Relaxed structures from a DFT study of CH2C(CH)O adsorbed on Ni(111)

They can include metastable forms and reference structures, such as a clean host or a free molecule. Learned potentials proposed many of the starting structures, and made any amorphous part.

A slab (C3H3Ni64O, net moment 39.2 μB), relaxed in rev-vdW-DF2 with the first 32 atoms held:
71
Lattice="9.8909 0 0 -4.9455 8.5658 0 0 0 22.5" pbc="T T F"
Ni 0 0 6
Ni 2.473 0 6
Ni 4.946 0 6
Ni 7.418 0 6
Ni -1.236 2.141 6
Ni 1.236 2.141 6
Ni 3.709 2.141 6
Ni 6.182 2.141 6
Ni -2.473 4.283 6
Ni 0 4.283 6
Ni 2.473 4.283 6
Ni 4.946 4.283 6
Ni -3.709 6.424 6
Ni -1.236 6.424 6
Ni 1.236 6.424 6
Ni 3.709 6.424 6
Ni 0 1.428 8.019
Ni 2.473 1.428 8.019
Ni 4.946 1.428 8.019
Ni 7.418 1.428 8.019
Ni -1.236 3.569 8.019
Ni 1.236 3.569 8.019
Ni 3.709 3.569 8.019
Ni 6.182 3.569 8.019
Ni -2.473 5.71 8.019
Ni 0 5.71 8.019
Ni 2.473 5.71 8.019
Ni 4.946 5.71 8.019
Ni -3.709 7.852 8.019
Ni -1.236 7.852 8.019
Ni 1.236 7.852 8.019
Ni 3.709 7.852 8.019
Ni 1.235 0.708 10.043
Ni 3.724 0.722 10.03
Ni 0 2.845 10.026
Ni 7.416 2.848 10.03
Ni -1.239 4.995 10.025
Ni 1.243 5 10.041
Ni 3.714 4.97 10.011
Ni 6.168 4.986 10.045
Ni -2.454 7.142 10.018
Ni 2.471 7.139 10.015
Ni 4.979 7.151 9.973
Ni 6.2 0.709 10.061
Ni 8.652 0.698 10.053
Ni 2.474 2.87 10.062
Ni 4.954 2.87 10.07
Ni 0.026 7.133 10.058
Ni 3.82 6.405 11.869
Ni 2.486 0.008 12.028
Ni 4.942 0.011 12.033
Ni 1.221 2.119 12.027
Ni 3.709 2.146 12.035
Ni 6.181 2.139 12.047
Ni 8.642 2.145 12.027
Ni -0.053 4.248 12.006
Ni 7.413 4.269 12.027
Ni -3.631 6.426 11.993
Ni -1.238 6.425 12.022
Ni 2.422 4.252 12.102
Ni 1.178 6.415 12.099
Ni -4.933 8.556 12.092
Ni 4.955 4.315 12.244
Ni 2.474 8.545 12.174
C 3.56 7.598 13.436
O 2.14 5.613 13.625
C 3.369 6.17 13.76
C 4.467 5.253 14.053
H 4.289 8.125 14.095
H 5.377 5.724 14.442
H 4.175 4.342 14.594

A slab (C3H3Ni64O, net moment 38.6 μB), relaxed in rev-vdW-DF2 with the first 32 atoms held:
71
Lattice="9.8909 0 0 -4.9455 8.5658 0 0 0 22.5" pbc="T T F"
Ni 0 0 6
Ni 2.473 0 6
Ni 4.946 0 6
Ni 7.418 0 6
Ni -1.236 2.141 6
Ni 1.236 2.141 6
Ni 3.709 2.141 6
Ni 6.182 2.141 6
Ni -2.473 4.283 6
Ni 0 4.283 6
Ni 2.473 4.283 6
Ni 4.946 4.283 6
Ni -3.709 6.424 6
Ni -1.236 6.424 6
Ni 1.236 6.424 6
Ni 3.709 6.424 6
Ni 0 1.428 8.019
Ni 2.473 1.428 8.019
Ni 4.946 1.428 8.019
Ni 7.418 1.428 8.019
Ni -1.236 3.569 8.019
Ni 1.236 3.569 8.019
Ni 3.709 3.569 8.019
Ni 6.182 3.569 8.019
Ni -2.473 5.71 8.019
Ni 0 5.71 8.019
Ni 2.473 5.71 8.019
Ni 4.946 5.71 8.019
Ni -3.709 7.852 8.019
Ni -1.236 7.852 8.019
Ni 1.236 7.852 8.019
Ni 3.709 7.852 8.019
Ni 1.235 0.708 10.029
Ni 3.714 0.713 10.021
Ni 6.181 0.717 10.022
Ni 8.662 0.709 10.034
Ni 0.003 2.852 10.024
Ni 2.481 2.854 10.025
Ni 7.424 2.858 10.029
Ni -1.231 4.999 10.025
Ni 1.244 4.997 10.026
Ni -2.477 7.128 10.041
Ni -0.012 7.132 10.038
Ni 2.474 7.136 10.017
Ni 4.957 7.135 10.036
Ni 4.957 2.874 10.051
Ni 3.734 4.989 10.05
Ni 6.192 5.001 10.062
Ni 2.506 0.05 12.007
Ni 7.404 0.004 12.02
Ni -1.218 2.124 12.025
Ni 1.248 2.142 12.024
Ni 3.716 2.134 12.018
Ni 6.202 2.126 12.016
Ni 0.051 4.258 12.02
Ni 2.467 4.278 12.019
Ni 1.233 6.425 12.016
Ni 3.662 6.447 11.992
Ni 0.006 8.564 12.022
Ni -0.014 0.024 12.057
Ni -2.381 4.23 12.068
Ni 4.932 4.251 12.133
Ni -1.231 6.421 12.093
Ni -3.734 6.532 12.132
C -2.444 5.518 13.423
C 6.065 5.677 13.934
O 5.231 4.658 13.971
H -1.637 5.916 14.087
C 5.602 7.024 14.131
H 4.563 7.143 14.456
H -3.589 7.775 14.505

A slab (C3H3Ni64O, net moment 38.6 μB), relaxed in rev-vdW-DF2 with the first 32 atoms held:
71
Lattice="9.8909 0 0 -4.9455 8.5658 0 0 0 22.5" pbc="T T F"
Ni 0 0 6
Ni 2.473 0 6
Ni 4.946 0 6
Ni 7.418 0 6
Ni -1.236 2.141 6
Ni 1.236 2.141 6
Ni 3.709 2.141 6
Ni 6.182 2.141 6
Ni -2.473 4.283 6
Ni 0 4.283 6
Ni 2.473 4.283 6
Ni 4.946 4.283 6
Ni -3.709 6.424 6
Ni -1.236 6.424 6
Ni 1.236 6.424 6
Ni 3.709 6.424 6
Ni 0 1.428 8.019
Ni 2.473 1.428 8.019
Ni 4.946 1.428 8.019
Ni 7.418 1.428 8.019
Ni -1.236 3.569 8.019
Ni 1.236 3.569 8.019
Ni 3.709 3.569 8.019
Ni 6.182 3.569 8.019
Ni -2.473 5.71 8.019
Ni 0 5.71 8.019
Ni 2.473 5.71 8.019
Ni 4.946 5.71 8.019
Ni -3.709 7.852 8.019
Ni -1.236 7.852 8.019
Ni 1.236 7.852 8.019
Ni 3.709 7.852 8.019
Ni 1.238 0.712 10.017
Ni 3.721 0.71 10.036
Ni 6.178 0.704 10.041
Ni 8.643 0.707 10.038
Ni 2.48 2.85 10.034
Ni 4.944 2.849 10.029
Ni -0.001 2.858 10.022
Ni 7.423 2.855 10.021
Ni 1.242 4.999 10.029
Ni 3.712 4.993 10.024
Ni 6.19 4.995 10.025
Ni 2.478 7.14 10.025
Ni 4.954 7.139 10.026
Ni -1.224 5.015 10.051
Ni -2.448 7.13 10.05
Ni 0.01 7.142 10.062
Ni 2.426 0.022 11.992
Ni 9.888 0 12.016
Ni -1.23 2.139 12.022
Ni 1.223 2.146 12.02
Ni 6.215 2.191 12.007
Ni -2.466 4.275 12.019
Ni 0.02 4.267 12.016
Ni 2.491 4.265 12.025
Ni 4.957 4.283 12.024
Ni 3.76 6.399 12.02
Ni 6.176 6.419 12.019
Ni 4.921 0.108 12.132
Ni 3.695 2.165 12.057
Ni -1.25 6.393 12.133
Ni 1.328 6.371 12.068
Ni 2.478 8.562 12.093
C 1.267 7.657 13.422
C -0.115 7.819 13.934
O -0.95 6.802 13.972
C 4.37 0.601 14.132
H 2.075 8.055 14.087
H 3.332 0.723 14.457
H 5.073 1.351 14.505

A slab (C3H3Ni64O, net moment 38.6 μB), relaxed in rev-vdW-DF2 with the first 32 atoms held:
71
Lattice="9.8909 0 0 -4.9455 8.5658 0 0 0 22.5" pbc="T T F"
Ni 0 0 6
Ni 2.473 0 6
Ni 4.946 0 6
Ni 7.418 0 6
Ni -1.236 2.141 6
Ni 1.236 2.141 6
Ni 3.709 2.141 6
Ni 6.182 2.141 6
Ni -2.473 4.283 6
Ni 0 4.283 6
Ni 2.473 4.283 6
Ni 4.946 4.283 6
Ni -3.709 6.424 6
Ni -1.236 6.424 6
Ni 1.236 6.424 6
Ni 3.709 6.424 6
Ni 0 1.428 8.019
Ni 2.473 1.428 8.019
Ni 4.946 1.428 8.019
Ni 7.418 1.428 8.019
Ni -1.236 3.569 8.019
Ni 1.236 3.569 8.019
Ni 3.709 3.569 8.019
Ni 6.182 3.569 8.019
Ni -2.473 5.71 8.019
Ni 0 5.71 8.019
Ni 2.473 5.71 8.019
Ni 4.946 5.71 8.019
Ni -3.709 7.852 8.019
Ni -1.236 7.852 8.019
Ni 1.236 7.852 8.019
Ni 3.709 7.852 8.019
Ni 1.246 0.705 10.029
Ni 3.711 0.717 10.037
Ni 6.183 0.729 10.049
Ni 8.658 0.711 10.026
Ni 2.487 2.848 10.04
Ni 0.002 2.851 10.02
Ni -1.235 4.987 10.022
Ni 1.252 4.979 10.037
Ni 3.709 4.988 10.025
Ni 6.182 4.988 10.03
Ni -2.467 7.138 10.035
Ni 0.006 7.132 10.017
Ni 2.474 7.134 10.025
Ni 4.952 7.131 10.026
Ni 7.402 2.845 10.05
Ni 4.944 2.85 10.063
Ni -1.226 2.136 12.018
Ni 1.181 2.13 12.006
Ni -2.462 4.292 12.014
Ni 0.005 4.278 12.022
Ni -3.696 6.433 12.025
Ni -1.227 6.399 12.023
Ni 1.242 6.407 12.016
Ni 3.711 6.463 12.019
Ni 0.015 8.502 11.991
Ni 2.488 8.548 12.018
Ni 4.945 8.559 12.024
Ni 3.632 2.053 12.131
Ni 6.228 2.129 12.139
Ni 2.48 4.274 12.091
Ni 4.952 4.371 12.072
Ni -2.482 8.528 12.059
C 3.87 3.667 13.425
C 4.412 2.385 13.937
O 5.707 2.159 13.977
C 3.464 1.322 14.128
H 3.123 4.17 14.088
H 3.867 0.356 14.452
H 2.464 1.564 14.498

A slab (C3H3Ni64O, net moment 38.8 μB), relaxed in rev-vdW-DF2 with the first 32 atoms held:
71
Lattice="9.8909 0 0 -4.9455 8.5658 0 0 0 22.5" pbc="T T F"
Ni 0 0 6
Ni 2.473 0 6
Ni 4.946 0 6
Ni 7.418 0 6
Ni -1.236 2.141 6
Ni 1.236 2.141 6
Ni 3.709 2.141 6
Ni 6.182 2.141 6
Ni -2.473 4.283 6
Ni 0 4.283 6
Ni 2.473 4.283 6
Ni 4.946 4.283 6
Ni -3.709 6.424 6
Ni -1.236 6.424 6
Ni 1.236 6.424 6
Ni 3.709 6.424 6
Ni 0 1.428 8.019
Ni 2.473 1.428 8.019
Ni 4.946 1.428 8.019
Ni 7.418 1.428 8.019
Ni -1.236 3.569 8.019
Ni 1.236 3.569 8.019
Ni 3.709 3.569 8.019
Ni 6.182 3.569 8.019
Ni -2.473 5.71 8.019
Ni 0 5.71 8.019
Ni 2.473 5.71 8.019
Ni 4.946 5.71 8.019
Ni -3.709 7.852 8.019
Ni -1.236 7.852 8.019
Ni 1.236 7.852 8.019
Ni 3.709 7.852 8.019
Ni 1.243 0.701 10.048
Ni 6.194 0.715 10.021
Ni 8.671 0.709 10.03
Ni 0.011 2.843 10.03
Ni 2.477 2.845 10.031
Ni 4.94 2.85 10.036
Ni 7.421 2.854 10.017
Ni -1.229 4.988 10.022
Ni 1.243 4.989 10.027
Ni 3.718 4.996 10.026
Ni -2.471 7.136 10.042
Ni 0.009 7.136 10.019
Ni 2.485 7.139 10.025
Ni 3.703 0.701 10.053
Ni 6.186 5.018 10.059
Ni 4.961 7.146 10.054
Ni 7.41 0.004 12.024
Ni 6.182 2.145 12.023
Ni 8.636 2.166 12.003
Ni -2.459 4.264 12.019
Ni 0.018 4.271 12.025
Ni 2.486 4.296 12.022
Ni 4.949 4.273 12.026
Ni -1.165 6.381 11.998
Ni 1.259 6.413 12.024
Ni 3.697 6.401 12.011
Ni 0.072 8.554 12.016
Ni 9.81 0.026 12.113
Ni 3.724 2.142 12.058
Ni 1.245 2.177 12.082
Ni 6.2 6.387 12.12
Ni -2.333 8.538 12.132
C 1.959 1.216 13.507
O -3.151 7.433 13.704
C 1.105 0.042 13.828
C 9.617 0.048 14.15
H 2.568 1.646 14.318
H 9.178 0.979 14.515
H 4.243 7.689 14.546
